Relaxed structures from a DFT study of SOCl2 adsorbed on bare W(110)

They can include metastable forms and reference structures, such as a clean host or a free molecule. Learned potentials proposed many of the starting structures, and made any amorphous part.

A slab (Cl2OSW64), relaxed in r2SCAN+rVV10 with the first 32 atoms held:
68
Lattice="10.9511 0 0 -3.6504 10.3248 0 0 0 28" pbc="T T F"
W 0.913 1.291 5
W 3.65 1.291 5
W 6.388 1.291 5
W 9.126 1.291 5
W 0 3.872 5
W 2.738 3.872 5
W 5.476 3.872 5
W 8.213 3.872 5
W -0.913 6.453 5
W 1.825 6.453 5
W 4.563 6.453 5
W 7.301 6.453 5
W -1.825 9.034 5
W 0.913 9.034 5
W 3.65 9.034 5
W 6.388 9.034 5
W 0 0 7.235
W 2.738 0 7.235
W 5.476 0 7.235
W 8.213 0 7.235
W -0.913 2.581 7.235
W 1.825 2.581 7.235
W 4.563 2.581 7.235
W 7.301 2.581 7.235
W -1.825 5.162 7.235
W 0.913 5.162 7.235
W 3.65 5.162 7.235
W 6.388 5.162 7.235
W -2.738 7.744 7.235
W 0 7.744 7.235
W 2.738 7.744 7.235
W 5.476 7.744 7.235
W 0.914 1.298 9.462
W 3.652 1.274 9.463
W 6.383 1.287 9.481
W 9.13 1.292 9.479
W 0.004 3.875 9.476
W 2.747 3.854 9.471
W 5.475 3.867 9.503
W 8.221 3.888 9.459
W 1.826 6.442 9.48
W -0.917 6.457 9.469
W 4.556 6.45 9.513
W 7.293 6.461 9.493
W -1.833 9.034 9.486
W 0.901 9.028 9.452
W 3.658 9.028 9.489
W 6.399 9.039 9.477
W 2.773 0.015 11.619
W -0.892 2.569 11.63
W 1.835 2.586 11.61
W 9.111 5.15 11.635
W 0.905 5.167 11.628
W -0.009 7.753 11.626
W 4.581 10.314 11.64
W 5.457 0.025 11.657
W 10.944 0.015 11.657
W 4.529 2.618 11.701
W 7.388 2.559 11.652
W 6.439 5.079 11.689
W 3.597 5.189 11.74
W -2.695 7.689 11.668
W 2.671 7.788 11.66
W 5.462 7.761 11.733
O 5.017 4.162 12.874
S 3.944 6.897 13.453
Cl 6.951 0.922 13.572
Cl 7.068 8.672 13.602

A slab (Cl2OSW64), relaxed in r2SCAN+rVV10 with the first 32 atoms held:
68
Lattice="10.9511 0 0 -3.6504 10.3248 0 0 0 28" pbc="T T F"
W 0.91 1.29 5
W 3.65 1.29 5
W 6.39 1.29 5
W 9.13 1.29 5
W 0 3.87 5
W 2.74 3.87 5
W 5.48 3.87 5
W 8.21 3.87 5
W -0.91 6.45 5
W 1.82 6.45 5
W 4.56 6.45 5
W 7.3 6.45 5
W -1.82 9.03 5
W 0.91 9.03 5
W 3.65 9.03 5
W 6.39 9.03 5
W 0 0 7.24
W 2.74 0 7.24
W 5.48 0 7.24
W 8.21 0 7.24
W -0.91 2.58 7.24
W 1.82 2.58 7.24
W 4.56 2.58 7.24
W 7.3 2.58 7.24
W -1.82 5.16 7.24
W 0.91 5.16 7.24
W 3.65 5.16 7.24
W 6.39 5.16 7.24
W 0 7.74 7.24
W 2.74 7.74 7.24
W 5.48 7.74 7.24
W 8.211 7.74 7.24
W 6.411 1.301 9.438
W 0.918 1.279 9.471
W 3.658 1.29 9.495
W 9.137 1.287 9.48
W 0.003 3.859 9.492
W 2.717 3.882 9.502
W 5.469 3.88 9.483
W 8.214 3.859 9.46
W -0.906 6.424 9.482
W 7.297 6.449 9.489
W 1.824 6.457 9.506
W 4.548 6.468 9.471
W -1.816 9.02 9.502
W 0.917 9.04 9.484
W 3.642 9.041 9.494
W 6.391 9.032 9.477
W 8.221 0.001 11.637
W -0.896 2.572 11.621
W 4.647 2.557 11.634
W 7.311 2.586 11.612
W 9.13 5.125 11.645
W 6.377 5.163 11.605
W 5.455 7.74 11.639
W -3.634 10.322 11.642
W 2.712 0.01 11.667
W 5.517 0.047 11.664
W 1.85 2.554 11.706
W 3.639 5.173 11.702
W 0.005 7.678 11.693
W 2.76 7.714 11.668
W 8.126 7.779 11.661
W 0.878 5.172 11.816
O 3.322 3.472 12.835
S 0.615 9.322 13.388
Cl -1.644 6.804 13.568
Cl 1.071 4.955 14.12

A slab (Cl2OSW64), relaxed in rev-vdW-DF2 with the first 32 atoms held:
68
Lattice="10.9873 0 0 -3.6624 10.3589 0 0 0 28.0924" pbc="T T F"
W 0.916 1.295 5.016
W 3.662 1.295 5.016
W 6.409 1.295 5.016
W 9.156 1.295 5.016
W 0 3.885 5.016
W 2.747 3.885 5.016
W 5.494 3.885 5.016
W 8.24 3.885 5.016
W -0.916 6.474 5.016
W 1.831 6.474 5.016
W 4.578 6.474 5.016
W 7.325 6.474 5.016
W -1.831 9.064 5.016
W 0.916 9.064 5.016
W 3.662 9.064 5.016
W 6.409 9.064 5.016
W 0 0 7.259
W 2.747 0 7.259
W 5.494 0 7.259
W 8.24 0 7.259
W -0.916 2.59 7.259
W 1.831 2.59 7.259
W 4.578 2.59 7.259
W 7.325 2.59 7.259
W -1.831 5.179 7.259
W 0.916 5.179 7.259
W 3.662 5.179 7.259
W 6.409 5.179 7.259
W -2.747 7.77 7.259
W 0 7.77 7.259
W 2.747 7.77 7.259
W 5.494 7.77 7.259
W 0.904 1.306 9.53
W 3.659 1.294 9.504
W 6.411 1.286 9.517
W 9.155 1.291 9.51
W 0.017 3.917 9.478
W 2.75 3.888 9.507
W 5.502 3.876 9.527
W 8.227 3.886 9.504
W -0.916 6.486 9.511
W 1.824 6.479 9.513
W 4.586 6.455 9.512
W 7.336 6.477 9.497
W 3.648 9.042 9.472
W -1.845 9.079 9.524
W 0.912 9.072 9.485
W 6.391 9.07 9.505
W -0.938 2.696 11.64
W 2.766 7.776 11.649
W 8.16 7.814 11.649
W 5.473 -0.001 11.663
W 7.362 2.55 11.734
W 1.785 2.579 11.723
W 4.627 2.558 11.68
W 0.974 5.123 11.689
W 3.594 5.214 11.698
W 6.465 5.175 11.709
W 9.117 5.222 11.696
W -0.025 7.795 11.704
W 5.481 7.779 11.657
W -0.873 10.318 11.681
W 4.536 10.292 11.688
W 10.967 0.019 11.794
O 1.497 0.905 12.918
S 9.101 1.372 13.408
Cl 4.913 4.296 13.593
Cl -0.331 6.054 13.595

A slab (Cl2OSW64), relaxed in vdW-DF2 with the first 32 atoms held:
68
Lattice="11.2424 0 0 -3.7475 10.5994 0 0 0 28.7448" pbc="T T F"
W 0.937 1.325 5.133
W 3.747 1.325 5.133
W 6.558 1.325 5.133
W 9.369 1.325 5.133
W 0 3.975 5.133
W 2.811 3.975 5.133
W 5.622 3.975 5.133
W 8.431 3.975 5.133
W -0.937 6.625 5.133
W 1.873 6.625 5.133
W 4.684 6.625 5.133
W 7.495 6.625 5.133
W -1.874 9.274 5.133
W 0.937 9.274 5.133
W 3.747 9.274 5.133
W 6.558 9.274 5.133
W 0 0 7.428
W 2.811 0 7.428
W 5.622 0 7.428
W 8.431 0 7.428
W -0.937 2.65 7.428
W 1.873 2.65 7.428
W 4.684 2.65 7.428
W 7.495 2.65 7.428
W -1.874 5.299 7.428
W 0.937 5.299 7.428
W 3.747 5.299 7.428
W 6.558 5.299 7.428
W -2.811 7.95 7.428
W 0 7.95 7.428
W 2.811 7.95 7.428
W 5.622 7.95 7.428
W 3.747 1.325 9.732
W 6.562 1.313 9.737
W 9.368 1.322 9.743
W 0.017 4.004 9.707
W 2.811 3.979 9.731
W 8.42 3.978 9.726
W -0.934 6.634 9.74
W 1.867 6.628 9.738
W 4.69 6.603 9.737
W 7.505 6.625 9.72
W -1.885 9.289 9.744
W 0.935 9.279 9.71
W 3.737 9.255 9.7
W 6.538 9.278 9.725
W 0.923 1.336 9.752
W 5.627 3.968 9.752
W 5.608 0.003 11.933
W 4.736 2.608 11.949
W -0.971 2.747 11.932
W 2.843 7.963 11.919
W 5.612 7.971 11.928
W 8.353 7.991 11.916
W 1.804 2.638 11.993
W 7.5 2.62 11.999
W 1.012 5.228 11.967
W 3.668 5.344 11.975
W 6.63 5.296 11.982
W 9.32 5.337 11.966
W -0.02 7.984 11.979
W -0.861 10.54 11.957
W 4.669 10.537 11.982
W -3.737 10.579 12.053
O 1.536 0.901 13.195
S 9.111 1.549 13.751
Cl 4.99 4.433 13.973
Cl -0.303 6.167 13.968
